Relaxed crystal structures

NbBr2Cl2 (Immm), relaxed in r2SCAN+rVV10:
{"group": "Immm", "cell": {"a": 7.078, "b": 8.091, "c": 9.312}, "sites": [["Nb", "4e", 0.2157, 0, 0], ["Br", "4i", 0, 0, 0.2214], ["Br", "4j", 0.5, 0, 0.1924], ["Cl", "8n", 0.2407, 0.2849, 0]]}

NbCl4 (C2/m), relaxed in r2SCAN+rVV10:
{"group": "C2/m", "cell": {"a": 11.717, "b": 6.802, "c": 8.179, "beta": 131.87}, "sites": [["Nb", "4g", 0, 0.2195, 0], ["Cl", "4i", 0.2175, 0, 0.1805], ["Cl", "4i", 0.3098, 0, 0.8417], ["Cl", "8j", 0.031, 0.2448, 0.3091]]}

NbBr4 (C2/m), relaxed in r2SCAN+rVV10:
{"group": "C2/m", "cell": {"a": 12.399, "b": 7.163, "c": 8.686, "beta": 131.7}, "sites": [["Nb", "4g", 0, 0.2161, 0], ["Br", "4i", 0.2194, 0, 0.1791], ["Br", "4i", 0.3092, 0, 0.8433], ["Br", "8j", 0.0331, 0.2448, 0.3124]]}

NbI2Br2 (Immm), relaxed in r2SCAN+rVV10:
{"group": "Immm", "cell": {"a": 7.618, "b": 8.56, "c": 10.032}, "sites": [["Nb", "4e", 0.2104, 0, 0], ["I", "4i", 0, 0, 0.2237], ["I", "4j", 0.5, 0, 0.1919], ["Br", "8n", 0.2377, 0.2883, 0]]}

NbI3Cl (C2/m), relaxed in r2SCAN+rVV10:
{"group": "C2/m", "cell": {"a": 12.961, "b": 7.46, "c": 9.259, "beta": 131.34}, "sites": [["Nb", "4g", 0, 0.2049, 0], ["I", "4i", 0.3024, 0, 0.8482], ["I", "8j", 0.0401, 0.2483, 0.3228], ["Cl", "4i", 0.1937, 0, 0.1503]]}

NbIBr2Cl (C2/m), relaxed in r2SCAN+rVV10:
{"group": "C2/m", "cell": {"a": 12.624, "b": 7.286, "c": 8.7, "beta": 131.34}, "sites": [["Nb", "4g", 0, 0.2057, 0], ["Cl", "4i", 0.2014, 0, 0.1675], ["I", "4i", 0.2937, 0, 0.8295], ["Br", "8j", 0.0311, 0.2442, 0.3095]]}
